Relaxed structures from a DFT study of gaseous MoCp2Br2; name: dibromobis(cyclopentadienyl)molybdenum

They can include metastable forms and fragments. An ion may have rearranged or come apart. Learned potentials proposed many of the starting structures.

The neutral form of MoCp2Br2 (2 Br, 10 C, 10 H and 1 Mo atoms, singlet), relaxed in ωB97X-D3(BJ):
23
pbc="F F F"
Mo -0.128 -0.242 0.366
C 1.987 0.47 -0.384
C 2.165 -0.213 0.828
C 1.674 -1.544 0.655
C 1.259 -1.7 -0.711
C 1.433 -0.45 -1.337
H 2.209 1.521 -0.561
H 2.525 0.214 1.76
H 1.623 -2.307 1.428
H 0.848 -2.602 -1.158
H 1.183 -0.224 -2.372
C -1.685 0.224 -1.207
C -2.426 0.19 0.007
C -1.934 1.188 0.871
C -0.873 1.882 0.221
C -0.753 1.309 -1.087
H -1.85 -0.413 -2.074
H -3.192 -0.538 0.261
H -2.264 1.351 1.894
H -0.321 2.728 0.624
H -0.092 1.669 -1.872
Br -1.309 -2.475 0.91
Br -0.079 -0.038 2.939

The cation of MoCp2Br2 (2 Br, 10 C, 10 H and 1 Mo atoms, charge +1, doublet), relaxed in ωB97X-D3(BJ):
23
pbc="F F F"
Mo 0.347 -0.292 0.22
C 0.12 0.39 -1.985
C -1.074 -0.311 -1.607
C -0.728 -1.65 -1.324
C 0.683 -1.781 -1.519
C 1.187 -0.536 -1.977
H 0.191 1.434 -2.287
H -2.076 0.112 -1.568
H -1.401 -2.435 -0.984
H 1.27 -2.682 -1.347
H 2.224 -0.317 -2.219
C -1.508 0.784 1.102
C -0.654 1.776 0.511
C 0.564 1.789 1.224
C 0.473 0.801 2.254
C -0.825 0.227 2.205
H -2.525 0.542 0.798
H -0.911 2.42 -0.328
H 1.433 2.41 1.011
H 1.26 0.536 2.957
H -1.204 -0.551 2.863
Br 0.33 -2.45 1.479
Br 2.824 -0.215 0.521

The anion of MoCp2Br2 (2 Br, 10 C, 10 H and 1 Mo atoms, charge -1, doublet), relaxed in ωB97X-D3(BJ):
23
pbc="F F F"
Mo -0.211 0.557 0.236
C -1.053 -1.445 -0.377
C -0.791 -1.525 1.029
C -1.631 -0.591 1.672
C -2.404 0.075 0.664
C -2.066 -0.457 -0.609
H -0.563 -2.096 -1.1
H -0.058 -2.2 1.471
H -1.638 -0.352 2.734
H -3.098 0.893 0.847
H -2.523 -0.199 -1.563
C 1.357 -0.18 -1.21
C 2.001 -0.057 0.063
C 1.979 1.308 0.42
C 1.312 2.028 -0.625
C 0.935 1.119 -1.649
H 1.277 -1.131 -1.734
H 2.412 -0.9 0.617
H 2.33 1.737 1.358
H 1.087 3.093 -0.607
H 0.466 1.368 -2.599
Br 1.719 -3.701 -0.647
Br -0.839 2.655 1.608
